Relaxed structures: P-3m1 HfS2(0001) on Imma Zn2SnO4(101) [spinel (111)]

6 cells of HfS2(0001) on 2 of Zn2SnO4(101), with [1-100] along [1-1-1]; the film is strained by −0.8% and −3.3% in the plane and +1.5% along its normal. The learned potential PET-MAD placed the film on the substrate, for up to three pairs of terminations. DFT then relaxed up to 6 Å on each side of the interface, with the rest of the substrate held and the rest of the film rigid, and the same atoms of each slab alone.

The strained slab of P-3m1 HfS2(0001) alone (24 Hf and 48 S atoms), relaxed in r2SCAN+rVV10:
72
Lattice="-2.939 5.3651 0 -9.2958 -5.3651 0 0 0 34.56" pbc="T T F"
S -9.143 -3.69 6.876
S -6.045 -1.902 6.875
S -9.064 -0.113 6.876
S -2.946 -0.112 6.875
S -5.965 1.675 6.875
S -2.866 3.464 6.875
Hf -7.093 -3.68 8.349
Hf -10.113 -1.891 8.348
Hf -3.993 -1.894 8.347
Hf -7.013 -0.105 8.348
Hf -0.896 -0.104 8.348
Hf -3.915 1.683 8.349
S -8.071 -1.877 9.817
S -11.09 -0.089 9.817
S -4.972 -0.089 9.816
S -7.99 1.699 9.816
S -1.874 1.699 9.817
S -4.893 3.487 9.816
S -9.115 -3.643 12.818
S -6.016 -1.855 12.818
S -9.035 -0.067 12.818
S -2.918 -0.067 12.818
S -5.937 1.722 12.818
S -2.838 3.51 12.818
Hf -7.072 -3.632 14.288
Hf -10.091 -1.843 14.288
Hf -3.973 -1.843 14.288
Hf -6.992 -0.055 14.288
Hf -0.875 -0.055 14.288
Hf -3.893 1.733 14.288
S -8.042 -1.832 15.76
S -11.061 -0.044 15.76
S -4.944 -0.044 15.76
S -7.963 1.745 15.76
S -1.845 1.745 15.76
S -4.864 3.533 15.76
S -9.115 -3.643 18.792
S -6.016 -1.855 18.792
S -9.035 -0.067 18.792
S -2.918 -0.067 18.792
S -5.937 1.722 18.792
S -2.838 3.51 18.792
Hf -7.072 -3.632 20.263
Hf -10.091 -1.843 20.263
Hf -3.973 -1.843 20.263
Hf -6.992 -0.055 20.263
Hf -0.875 -0.055 20.263
Hf -3.893 1.733 20.263
S -8.042 -1.832 21.734
S -11.061 -0.044 21.734
S -4.944 -0.044 21.734
S -7.963 1.745 21.734
S -1.845 1.745 21.734
S -4.864 3.533 21.734
S -9.091 -3.605 24.744
S -5.993 -1.817 24.744
S -9.011 -0.028 24.744
S -2.894 -0.028 24.744
S -5.913 1.76 24.744
S -2.814 3.548 24.744
Hf -7.048 -3.588 26.212
Hf -10.067 -1.8 26.212
Hf -3.95 -1.8 26.212
Hf -6.968 -0.012 26.212
Hf -0.851 -0.012 26.212
Hf -3.87 1.777 26.212
S -8.022 -1.795 27.685
S -11.04 -0.007 27.685
S -4.923 -0.007 27.685
S -7.942 1.781 27.685
S -1.825 1.781 27.685
S -4.843 3.57 27.685
